Relaxed surfaces of MgSnAlInSb4 (I-4)

Miller indices refer to the conventional cell with roughly a = 6.5 Å, c = 12.8 Å. A slab's termination, or an adsorbate's site, needn't be the most stable one. Unless it was free, the lattice is the bulk crystal's, which may come from another functional.

A (110) slab (3 Al, 3 In, 3 Mg, 12 Sb and 3 Sn atoms), relaxed in r2SCAN with the first 8 atoms held:
24
Lattice="7.876 0 0 -2.5899 7.438 0 0 0 25.8599" pbc="T T F"
Sb 2.63 6.545 11.733
Mg 0 0 11.831
Sn 2.643 3.719 11.831
Sb -0.031 2.802 11.93
In 3.938 0 14.113
Sb 4.044 2.845 14.127
Al -1.295 3.719 14.113
Sb -1.303 6.403 14.098
Sb -0.209 2.942 6.947
Sb 2.445 6.742 7.13
Sn 7.521 0.324 7.789
Mg 2.254 4.009 7.772
Sb 3.932 2.668 9.543
In -1.274 3.662 9.499
Sb -1.155 6.526 9.538
Al 1.395 7.415 9.497
Sb 0.071 2.835 16.244
Sn 7.862 0.01 16.407
Sb 2.622 6.436 16.462
Mg 2.78 3.593 16.586
Al 3.638 0.359 18.094
In 6.165 3.918 18.137
Sb -1.312 6.688 18.821
Sb 3.819 2.761 19.105

A (102) slab (5 Al, 5 In, 5 Mg, 20 Sb and 5 Sn atoms), relaxed in r2SCAN with the first 8 atoms held:
40
Lattice="6.4524 0 0 0 18.2041 0 0 0 23.6019" pbc="T T F"
Sb 1.533 4.505 11.721
In 3.226 2.218 11.794
Sn 3.226 6.769 11.794
Sb 1.672 9.132 11.768
Al 3.226 11.32 11.794
Sb 1.693 13.523 11.805
Mg 3.226 15.871 11.794
Sb 1.554 18.12 11.881
Sb 1.528 9.09 6.848
Sb 1.196 4.541 7.005
Sb 1.511 13.699 7.018
Sb 1.447 18.026 7.035
Mg 2.701 2.275 7.685
In 2.755 6.701 7.8
Sn 2.799 11.331 7.788
Al 2.784 15.91 7.842
Al 0.093 4.468 9.418
Mg 0.124 9.017 9.38
Sn 0.027 -0.001 9.458
Sb 4.884 2.335 9.464
Sb 4.981 6.681 9.541
In 0.019 13.601 9.493
Sb 4.817 15.899 9.493
Sb 4.861 11.265 9.652
Sb 5.008 2.175 14.027
Sb 4.752 11.294 14.023
Sb 4.956 15.929 14.004
Sb 4.833 6.757 14.129
Sn 0.031 13.53 14.137
Al 0.017 18.131 14.095
Mg 0.118 4.536 14.187
In 0.092 9.064 14.17
Sn 2.824 2.291 15.736
Al 2.754 6.836 15.772
In 2.786 15.828 15.774
Mg 2.702 11.199 15.954
Sb 1.364 0.001 16.445
Sb 1.615 4.591 16.648
Sb 1.333 13.583 16.631
Sb 1.367 8.845 16.687

A (103) slab (6 Al, 6 In, 6 Mg, 24 Sb and 6 Sn atoms), relaxed in r2SCAN with the first 18 atoms held:
48
Lattice="6.4524 0 0 0 23.2284 0 0 0 25.0398" pbc="T T F"
Sn 3.226 9.786 10.737
Sn 0 21.4 10.737
Sb 4.899 0.494 11.174
Sb 1.672 12.108 11.174
Al 0 2.634 11.628
Al 3.226 14.249 11.628
Sb 4.92 4.792 12.071
Sb 1.693 16.407 12.071
Mg 0 7.097 12.52
Mg 3.226 18.711 12.52
Sb 4.78 9.286 13.046
Sb 1.554 20.9 13.046
In 0 11.56 13.412
In 3.226 23.174 13.412
Sb 1.533 2.203 13.788
Sb 4.759 13.817 13.788
Sn 3.226 4.409 14.303
Sn 0 16.023 14.303
Sb 4.728 5.862 7.454
Sb 2.382 16.69 7.895
Sn 5.444 3.194 8.073
Sb 4.577 10.146 8.277
Sb 1.499 21.424 8.304
Al 5.957 7.908 8.623
Al 2.902 19.188 8.795
Mg 2.903 0.478 9.192
Mg 5.9 12.361 9.336
Sb 4.397 14.949 9.283
Sb 1.505 2.967 9.398
In 3.179 5.262 9.804
In 0.135 16.723 9.757
Sb 1.536 7.555 10.244
Sb 4.994 19.045 10.339
Sb 1.871 6.845 14.658
Sb 4.894 18.364 14.718
Al 6.411 20.528 15.239
Al 3.344 9.052 15.264
Mg 2.601 13.409 15.689
Sb 4.878 22.709 15.734
Sb 1.281 10.744 15.841
Mg 6.147 2.019 15.892
In 6.077 6.554 16.322
In 2.74 17.902 16.448
Sb 4.587 4.185 16.803
Sb 1.217 15.546 16.813
Sn 2.28 22.713 16.877
Sb 5.462 9.231 17.09
Sb 1.344 20.121 17.501

A (121) slab (4 Al, 4 In, 4 Mg, 16 Sb and 4 Sn atoms), relaxed in r2SCAN with the first 12 atoms held:
32
Lattice="7.876 0 0 0.0532 12.0538 0 0 0 25.2424" pbc="T T F"
Sb 5.3 6.033 10.787
Mg 2.643 5.169 11.034
Sb 4 10.439 11.36
In 1.348 9.475 11.738
Sb 2.674 2.538 12.003
Sn 7.876 1.727 12.442
Sb 1.242 6.836 12.801
Al 6.581 6.033 13.145
Sb 0.067 11.202 13.603
Mg 5.286 10.339 13.849
Sb 6.59 3.554 14.175
In 3.938 2.59 14.553
Sb 3.651 9.285 7.271
Sb 3.155 0.113 7.635
Sb 1.726 5.178 8.258
Al 1.659 7.798 8.315
Mg 0.582 0.102 8.658
Sb 7.789 9.517 9.235
In 7.192 4.484 9.407
Sn 5.157 8.622 9.606
Sb 6.511 1.719 9.923
Al 3.867 0.765 10.17
Sb 5.218 7.638 14.752
Sn 2.552 6.754 15.333
Sb 3.978 12.006 15.618
Al 1.588 10.965 15.947
Mg 0.509 3.118 16.237
Sb 2.962 4.286 16.643
In 6.718 8.802 16.829
Sb 7.573 0.503 16.945
Sb 1.631 8.631 17.252
Sn 5.441 11.168 17.95
